Tetragonal KTlH2Cl4 from first principles

The starting structure is a guess, made by putting other elements into another crystal's structure, and relaxing or resizing it with learned potentials.

The geometry is from r2SCAN (our DFT code, 500 eV cutoff) under symmetry constraints. Values from the hybrid HSE06 (VASP) and PBEsol (our DFT code) follow a separate relaxation.

Computing times, on virtual CPUs of a shared AMD EPYC server
Method | k-points | One run
r2SCAN (our DFT code) | 6×6×6 | 53 s on 1 CPU
PBEsol (our DFT code) | 6×6×6 | 35 s on 1 CPU
MS1 (VASP) | 6×6×6 | not given
r2SCAN+SOC (our DFT code) | 6×6×6 | 76 s on 1 CPU
B3LYP (our DFT code) | 3×3×3 | 49 s on 1 CPU
HSE06 (VASP) | 3×3×3 | not given
One run is the wall time to compute the 8-atom cell from scratch, at fixed geometry with those k-points, plus any analysis of its bands, orbitals and charges, which differs between methods. Semilocal runs correct the energies, forces and stresses of B3LYP (our DFT code) and HSE06 (VASP) for a coarse k-mesh, and a single run's time leaves them out.

Spin-orbit coupling is left out of the properties listed below, though the crystal holds Tl. The HSE06 k-mesh is coarse, which can put its gap about 0.05 eV off.

The crystal is tetragonal (I422). Its primitive cell in fractional coordinates:
a, b, c = 6.329, 6.329, 6.329 Å; α, β, γ = 112.91°, 112.91°, 102.79°
H 0.75 0.25 0.5
H 0.25 0.75 0.5
Cl 0.0927 0.5927 0.1854
Cl 0.5927 0.4073 0.5
Cl 0.4073 0.9073 0.8146
Cl 0.9073 0.0927 0.5
K 0 0 0
Tl 0.5 0.5 0

Band gap (eV): r2SCAN gives 4.56, HSE06 gives 5.19, PBEsol gives 3.92
Formation energy (eV/atom): r2SCAN gives −1.168, HSE06 gives −1.057, PBEsol gives −1.071
Volume per atom (Å³): r2SCAN gives 24.15, HSE06 gives 25.21, PBEsol gives 23.45
Mean static permittivity: r2SCAN gives 15.3, PBEsol gives 13.9
Bulk modulus (GPa): PBEsol gives 18
Harmonic-mean electron mass (m_e): r2SCAN gives 0.588, HSE06 gives 0.605, PBEsol gives 0.565

In r2SCAN the gap is indirect; the valence edge is mainly Cl p and Tl s; the conduction edge is mainly Tl p. r2SCAN+SOC in our DFT code disagrees on the harmonic-mean electron mass, giving 0.893 m_e. LDA in the program VASP disagrees on the volume per atom, giving 21.57 Å³.

At 0 K, r2SCAN finds no imaginary vibration at the zone centre, though the hybrid B3LYP in our DFT code finds it unstable, with imaginary vibration at the zone centre (down to 34i cm⁻¹).